Relaxed structures from a DFT study of Pd-Al divacancy in Pd2Al3 (P-3m1)

They can include metastable forms and reference structures, such as a clean host or a free molecule. Learned potentials proposed many of the starting structures, and made any amorphous part.

A periodic cell (Al80Pd53), relaxed in r2SCAN:
133
Lattice="12.6537 0 0 -6.3269 10.9584 0 0 0 15.4867" pbc="T T T"
Al 4.133 0.019 0.02
Al 2.097 3.545 0.021
Pd 0.001 2.411 0.799
Pd 4.221 2.42 0.793
Pd 8.421 2.422 0.81
Pd -2.109 6.072 0.804
Pd 2.111 6.065 0.801
Pd 6.323 6.057 0.81
Pd -4.224 9.728 0.799
Pd -0.004 9.729 0.801
Pd 4.226 9.729 0.806
Al 2.092 1.191 1.744
Al 6.329 1.202 1.824
Al 10.586 1.173 1.799
Al 0.005 4.829 1.811
Al 4.22 4.856 1.824
Al 8.43 4.85 1.826
Al -2.128 8.524 1.811
Al 2.135 8.522 1.806
Al 6.323 8.556 1.799
Al 0.017 2.395 3.313
Al 4.2 2.408 3.32
Al 8.452 2.412 3.326
Al -2.104 6.074 3.322
Al 2.107 6.073 3.317
Al 6.329 6.089 3.326
Al 0 9.722 3.317
Al 4.225 9.728 3.322
Al -4.23 9.751 3.313
Pd 2.11 1.202 4.338
Pd 6.329 1.201 4.345
Pd 10.552 1.2 4.341
Pd 0.003 4.849 4.337
Pd 4.218 4.856 4.345
Pd 8.442 4.857 4.345
Pd -2.112 8.512 4.337
Pd 2.111 8.508 4.338
Pd 6.33 8.513 4.341
Al 2.112 3.633 5.144
Al 6.33 3.638 5.137
Al 10.549 3.635 5.149
Al 0 7.289 5.148
Al 4.221 7.292 5.149
Al 8.437 7.294 5.149
Al -2.11 10.946 5.144
Al 2.113 10.943 5.149
Al 6.332 10.945 5.163
Pd 0.003 2.421 5.967
Pd 4.224 2.422 5.972
Pd 8.439 2.42 5.971
Pd -2.104 6.074 5.968
Pd 2.108 6.073 5.966
Pd 6.329 6.074 5.971
Pd -4.214 9.726 5.967
Pd 0.001 9.723 5.966
Pd 4.219 9.725 5.968
Al 2.111 1.202 6.983
Al 6.33 1.205 6.984
Al 10.552 1.204 6.986
Al 0.002 4.851 6.983
Al 4.223 4.855 6.984
Al 8.439 4.856 6.985
Al -2.111 8.51 6.983
Al 2.114 8.51 6.981
Al 6.333 8.512 6.986
Al 0.009 2.417 8.498
Al 4.218 2.419 8.495
Al 8.445 2.423 8.495
Al -2.106 6.073 8.492
Al 2.111 6.073 8.488
Al 6.335 6.077 8.495
Al -4.215 9.733 8.498
Al 0.003 9.726 8.488
Al 4.225 9.729 8.492
Pd 2.115 1.205 9.513
Pd 6.331 1.205 9.507
Pd 10.555 1.207 9.514
Pd 0.005 4.85 9.508
Pd 4.224 4.855 9.507
Pd 8.442 4.857 9.51
Pd -2.109 8.513 9.508
Pd 2.114 8.51 9.501
Pd 6.337 8.513 9.514
Al -2.095 3.634 10.339
Al 2.113 3.637 10.316
Al 6.33 3.638 10.327
Al -4.213 7.303 10.339
Al 0.004 7.292 10.336
Al 4.223 7.296 10.324
Al -6.319 10.946 10.305
Al -2.106 10.945 10.316
Al 2.117 10.943 10.324
Pd 4.218 2.418 11.144
Pd 8.442 2.422 11.133
Pd -2.107 6.072 11.127
Pd 2.115 6.075 11.126
Pd 6.333 6.075 11.133
Pd 0.006 9.728 11.126
Pd 4.227 9.73 11.134
Pd 0.02 2.409 11.16
Pd -4.216 9.746 11.16
Al 6.342 1.202 12.148
Al 0.003 4.853 12.147
Al 4.227 4.866 12.148
Al -2.108 8.51 12.147
Al 2.127 8.517 12.148
Al 2.127 1.212 12.203
Al 10.549 1.197 12.158
Al 8.436 4.854 12.157
Al 6.326 8.512 12.158
Al 2.108 6.075 13.648
Al 0.003 9.722 13.648
Al -0.009 2.385 13.688
Al 4.227 2.424 13.661
Al 8.454 2.399 13.666
Al -2.096 6.079 13.652
Al 6.319 6.096 13.666
Al -4.252 9.733 13.688
Al 4.263 9.751 13.676
Pd 6.296 1.189 14.666
Pd 10.555 1.201 14.667
Pd 4.192 4.833 14.666
Pd 0.019 4.85 14.66
Pd 8.438 4.855 14.669
Pd -2.102 8.525 14.66
Pd 2.103 8.503 14.659
Pd 6.332 8.515 14.667
Al 6.331 3.639 15.465
Al 10.546 3.626 15.47
Al 0 7.289 15.485
Al 4.225 7.295 15.474
Al 8.428 7.295 15.47
Al 2.118 10.945 15.474

A periodic cell (Al80Pd53), relaxed in r2SCAN:
133
Lattice="12.6537 0 0 -6.3269 10.9584 0 0 0 15.4867" pbc="T T T"
Al 0.045 0.009 0.084
Al 4.188 0.009 0.085
Al 2.117 3.598 0.085
Pd -0.035 2.448 0.822
Pd 4.268 2.448 0.822
Pd 8.444 2.424 0.798
Pd -2.102 6.075 0.798
Pd 2.117 6.077 0.799
Pd 6.336 6.075 0.798
Pd -4.211 9.68 0.823
Pd 0.009 9.728 0.8
Pd 4.225 9.728 0.799
Al 6.348 1.192 1.811
Al 10.54 1.192 1.811
Al 0.013 4.876 1.811
Al 4.22 4.876 1.811
Al 8.444 4.858 1.824
Al -2.082 8.507 1.811
Al 2.117 8.511 1.814
Al 6.316 8.507 1.811
Al 8.444 2.413 3.328
Al -0.135 2.505 3.303
Al 4.369 2.505 3.302
Al -2.092 6.081 3.328
Al 2.117 6.086 3.325
Al 6.326 6.081 3.328
Al -4.21 9.563 3.303
Al 0.017 9.724 3.325
Al 4.217 9.724 3.325
Pd 6.324 1.19 4.343
Pd 10.564 1.19 4.343
Pd 0.026 4.856 4.342
Pd 4.208 4.856 4.343
Pd 8.444 4.858 4.344
Pd -2.093 8.528 4.343
Pd 2.117 8.511 4.338
Pd 6.327 8.528 4.343
Al 0.044 0.009 5.227
Al 4.19 0.009 5.227
Al 2.117 3.598 5.227
Al 6.348 3.648 5.178
Al 10.54 3.648 5.178
Al 0.006 7.292 5.152
Al 4.228 7.292 5.152
Al 8.444 7.279 5.178
Al 2.117 10.948 5.152
Pd 0.024 2.414 5.91
Pd 4.21 2.414 5.91
Pd -4.21 9.746 5.91
Pd 8.444 2.425 5.973
Pd -2.102 6.075 5.973
Pd 2.117 6.077 5.966
Pd 6.336 6.075 5.974
Pd 0.01 9.727 5.966
Pd 4.224 9.727 5.966
Al 2.117 1.206 6.893
Al 6.336 1.205 6.98
Al 10.552 1.205 6.98
Al 0.007 4.859 6.98
Al 4.226 4.859 6.98
Al 8.444 4.858 6.985
Al -2.101 8.51 6.981
Al 2.117 8.511 6.981
Al 6.335 8.51 6.981
Al 0.028 2.412 8.463
Al 4.206 2.412 8.463
Al 8.444 2.423 8.492
Al -2.101 6.076 8.492
Al 2.117 6.071 8.484
Al 6.334 6.076 8.492
Al 0.004 9.731 8.484
Al 4.23 9.731 8.484
Al -4.21 9.752 8.463
Pd 2.117 1.206 9.478
Pd 6.329 1.208 9.499
Pd 10.558 1.208 9.499
Pd 0.008 4.853 9.499
Pd 4.225 4.853 9.499
Pd 8.444 4.859 9.505
Pd -2.106 8.514 9.499
Pd 2.117 8.511 9.499
Pd 6.34 8.514 9.499
Al -2.097 3.638 10.32
Al 2.117 3.633 10.308
Al 6.33 3.638 10.32
Al -4.21 7.298 10.32
Al 0.007 7.293 10.316
Al 4.226 7.293 10.316
Al 2.117 10.947 10.316
Al -6.312 10.95 10.308
Al -2.108 10.95 10.308
Pd 0.012 2.421 11.128
Pd 4.222 2.421 11.128
Pd 8.444 2.424 11.127
Pd -2.102 6.076 11.127
Pd 2.117 6.075 11.121
Pd 6.335 6.076 11.127
Pd -4.21 9.733 11.128
Pd 0.007 9.729 11.121
Pd 4.226 9.729 11.121
Al 6.325 1.208 12.143
Al 10.562 1.208 12.143
Al 0.01 4.849 12.143
Al 4.223 4.849 12.143
Al 8.444 4.858 12.146
Al -2.108 8.518 12.143
Al 2.117 8.511 12.142
Al 6.342 8.518 12.143
Al 2.117 1.206 12.156
Al 8.444 2.418 13.65
Al -2.096 6.079 13.65
Al 2.117 6.065 13.645
Al 6.33 6.079 13.65
Al -0.002 9.734 13.645
Al 4.235 9.734 13.645
Al 0.028 2.411 13.665
Al 4.205 2.411 13.665
Al -4.21 9.752 13.665
Pd 2.117 1.206 14.684
Pd 6.332 1.197 14.66
Pd 10.555 1.197 14.66
Pd 0.017 4.86 14.66
Pd 4.217 4.861 14.66
Pd 8.444 4.858 14.667
Pd -2.095 8.518 14.66
Pd 2.117 8.511 14.659
Pd 6.328 8.518 14.66
Al -2.092 3.635 15.472
Al 6.325 3.635 15.472
Al -4.21 7.304 15.472
Al 0.009 7.294 15.46
Al 4.225 7.294 15.46
Al 2.117 10.946 15.46

A periodic cell (Al80Pd53), relaxed in r2SCAN:
133
Lattice="12.6537 0 0 -6.3269 10.9584 0 0 0 15.4867" pbc="T T T"
Al 6.332 3.663 -0.001
Al -4.21 7.32 -0.001
Al 4.222 7.32 -0.001
Pd 4.213 2.463 0.809
Pd 8.452 2.463 0.808
Pd -2.111 6.084 0.808
Pd 2.122 6.084 0.808
Pd 6.332 6.101 0.813
Pd -4.231 9.756 0.809
Pd 0.006 9.754 0.807
Pd 4.242 9.756 0.808
Al 2.259 1.147 1.849
Al 10.407 1.148 1.848
Al 6.333 1.24 1.823
Al 4.233 4.888 1.826
Al 8.433 4.888 1.826
Al 0.006 5.048 1.849
Al -2.112 8.531 1.823
Al 2.124 8.531 1.823
Al 6.333 8.526 1.826
Al 4.238 2.462 3.34
Al 8.429 2.462 3.34
Al -2.121 6.105 3.34
Al 2.134 6.105 3.34
Al 6.333 6.101 3.337
Al -4.217 9.735 3.34
Al 4.23 9.735 3.34
Al 0.006 9.754 3.327
Pd 2.159 1.206 4.329
Pd 10.51 1.206 4.328
Pd 0.006 4.932 4.329
Pd 6.334 1.229 4.353
Pd 4.225 4.883 4.352
Pd 8.441 4.884 4.352
Pd -2.101 8.536 4.353
Pd 2.115 8.536 4.353
Pd 6.333 8.535 4.352
Al 0.007 0.056 5.066
Al -2.065 3.644 5.066
Al 2.078 3.644 5.066
Al 4.216 0.018 5.167
Al 8.452 0.018 5.166
Al 6.333 3.666 5.178
Al -4.212 7.318 5.178
Al 0.006 7.308 5.166
Al 4.225 7.318 5.178
Pd 0.007 2.448 5.954
Pd 4.222 2.457 5.978
Pd 8.445 2.457 5.977
Pd -2.109 6.094 5.977
Pd 2.122 6.094 5.977
Pd 6.333 6.101 5.979
Pd -4.22 9.751 5.978
Pd 0.007 9.753 5.97
Pd 4.234 9.752 5.977
Al 2.095 1.242 6.973
Al 6.333 1.236 6.988
Al 10.572 1.242 6.972
Al 0.006 4.859 6.972
Al 4.215 4.878 6.993
Al 8.451 4.878 6.993
Al -2.107 8.533 6.988
Al 2.12 8.533 6.988
Al 6.333 8.546 6.993
Al 0.006 2.447 8.482
Al 4.214 2.445 8.495
Al 8.451 2.445 8.495
Al -2.096 6.093 8.495
Al 2.108 6.093 8.495
Al 6.333 6.1 8.496
Al -4.215 9.763 8.495
Al 0.006 9.753 8.492
Al 4.226 9.763 8.495
Pd 2.111 1.232 9.51
Pd 6.332 1.229 9.511
Pd 10.554 1.232 9.509
Pd 0.006 4.878 9.509
Pd 4.223 4.882 9.517
Pd 8.442 4.882 9.517
Pd -2.103 8.536 9.511
Pd 2.114 8.536 9.511
Pd 6.332 8.536 9.517
Al 0.006 0.02 10.33
Al 4.219 0.015 10.318
Al 8.446 0.015 10.318
Al -2.097 3.661 10.33
Al 2.108 3.661 10.33
Al 6.332 3.664 10.321
Al -4.212 7.318 10.321
Al 0.006 7.313 10.318
Al 4.223 7.318 10.321
Pd 4.218 2.445 11.139
Pd 8.446 2.445 11.139
Pd -2.099 6.097 11.139
Pd 2.109 6.097 11.139
Pd 6.332 6.1 11.139
Pd -4.213 9.759 11.139
Pd 0.006 9.753 11.133
Pd 4.224 9.759 11.139
Pd 0.005 2.447 11.159
Al 6.332 1.23 12.145
Al -2.104 8.535 12.145
Al 2.115 8.535 12.145
Al 2.095 1.241 12.175
Al 10.57 1.241 12.175
Al 0.005 4.86 12.175
Al 4.219 4.88 12.153
Al 8.446 4.88 12.153
Al 6.332 8.541 12.153
Al 0.006 2.448 13.745
Al 4.224 2.448 13.657
Al 8.441 2.448 13.657
Al -2.104 6.101 13.657
Al 2.115 6.101 13.657
Al 6.332 6.101 13.657
Al -4.212 9.753 13.658
Al 0.005 9.753 13.653
Al 4.223 9.753 13.657
Pd 2.099 1.239 14.728
Pd 6.332 1.229 14.664
Pd 10.565 1.239 14.728
Pd 0.006 4.865 14.728
Pd 4.225 4.884 14.672
Pd 8.439 4.885 14.672
Pd -2.102 8.537 14.664
Pd 2.113 8.537 14.664
Pd 6.332 8.534 14.672
Al 0.006 0.055 15.411
Al -2.067 3.645 15.411
Al 2.078 3.644 15.411
Al 4.236 0.005 15.46
Al 8.429 0.005 15.46
Al 0.006 7.333 15.46

A periodic cell (Al80Pd53), relaxed in r2SCAN:
133
Lattice="12.6537 0 0 -6.3269 10.9584 0 0 0 15.4867" pbc="T T T"
Al 0.004 7.305 0.009
Al 4.213 7.309 0.008
Al 8.416 7.305 0.024
Al 6.317 10.954 0.009
Pd 8.417 2.448 0.808
Pd 0.009 2.451 0.803
Pd 6.307 6.037 0.843
Pd -2.119 6.092 0.81
Pd 2.105 6.058 0.828
Pd 4.213 9.742 0.802
Pd -4.187 9.761 0.815
Pd -0.023 9.75 0.812
Al 2.089 1.181 1.811
Al 10.53 1.226 1.817
Al -0.083 4.904 1.812
Al 8.445 4.872 1.831
Al -2.111 8.52 1.833
Al 2.097 8.525 1.82
Al 6.342 8.522 1.824
Al 6.441 1.152 1.855
Al 4.226 4.897 1.858
Pd 2.085 3.679 2.572
Al 8.43 2.452 3.342
Al -2.116 6.086 3.347
Al 0.008 9.736 3.346
Al 4.219 9.743 3.325
Al -4.23 9.756 3.338
Al -0.08 2.398 3.353
Al 2.112 6.149 3.378
Al 6.314 6.095 3.353
Pd 6.36 1.225 4.339
Pd 2.096 1.263 4.315
Pd 6.307 8.513 4.349
Pd 10.538 1.215 4.352
Pd 0.022 4.863 4.357
Pd 8.408 4.868 4.353
Pd -2.112 8.528 4.354
Pd 2.137 8.509 4.351
Al 4.225 0.042 5.046
Al 0.022 0.013 5.142
Al -4.219 7.314 5.148
Al 8.422 0.003 5.154
Al -2.113 3.664 5.16
Al 2.239 3.693 5.188
Al 6.246 3.655 5.16
Al 4.224 7.227 5.194
Al -0.008 7.31 5.169
Pd 0.001 2.449 5.983
Pd 4.235 2.4 5.995
Pd 8.449 2.44 5.981
Pd -2.113 6.091 5.976
Pd 2.106 6.099 5.981
Pd 6.325 6.073 5.952
Pd 0.002 9.738 5.974
Pd 4.219 9.743 5.966
Pd -4.208 9.757 5.959
Al 4.221 4.845 6.906
Al 2.118 1.229 6.971
Al 6.337 1.211 6.982
Al 10.549 1.217 6.99
Al 0.007 4.87 6.994
Al 8.437 4.863 6.99
Al -2.105 8.54 6.986
Al 2.108 8.538 6.994
Al 6.329 8.532 6.976
Al 0.01 2.434 8.498
Al 4.22 2.446 8.496
Al 8.431 2.434 8.498
Al -2.106 6.091 8.495
Al 2.129 6.079 8.495
Al 6.308 6.076 8.477
Al 0 9.744 8.499
Al 4.219 9.739 8.491
Al -4.215 9.752 8.485
Pd 2.114 1.22 9.506
Pd 6.326 1.219 9.514
Pd 10.546 1.215 9.516
Pd 0.003 4.871 9.514
Pd 4.221 4.868 9.496
Pd 8.434 4.87 9.51
Pd -2.108 8.525 9.506
Pd 2.113 8.523 9.518
Pd 6.327 8.519 9.499
Al 0.004 -0.001 10.315
Al 4.219 0.005 10.332
Al 8.435 0.001 10.32
Al -2.108 3.653 10.32
Al 2.119 3.651 10.323
Al 6.321 3.651 10.323
Al -4.216 7.304 10.318
Al 0.001 7.305 10.322
Al 4.22 7.299 10.31
Pd 0.004 2.434 11.136
Pd 8.433 2.434 11.142
Pd -2.109 6.087 11.135
Pd 2.112 6.085 11.137
Pd 6.328 6.088 11.129
Pd -4.219 9.74 11.127
Pd 0 9.745 11.142
Pd 4.221 9.738 11.14
Pd 4.22 2.432 11.156
Al 10.549 1.219 12.149
Al 0.007 4.869 12.149
Al 4.222 4.852 12.149
Al 6.329 8.518 12.145
Al 2.127 1.221 12.154
Al 6.307 1.227 12.176
Al 8.429 4.871 12.154
Al -2.111 8.524 12.151
Al 2.109 8.516 12.152
Al 0.011 2.434 13.654
Al 4.212 2.441 13.735
Al 8.435 2.435 13.66
Al -2.111 6.086 13.657
Al 2.116 6.075 13.66
Al 6.331 6.096 13.657
Al -4.226 9.717 13.651
Al -0.001 9.73 13.662
Al 4.222 9.736 13.658
Pd 2.106 1.197 14.68
Pd 6.311 1.222 14.723
Pd 10.546 1.216 14.664
Pd 0.01 4.866 14.67
Pd 4.228 4.881 14.68
Pd 8.428 4.873 14.678
Pd -2.113 8.512 14.675
Pd 2.11 8.514 14.672
Pd 6.325 8.514 14.68
Al 4.217 0.04 15.385
Al 2.212 3.589 15.435
Al 6.275 3.622 15.402
Al 10.54 3.648 15.482
Al 2.117 10.952 15.472
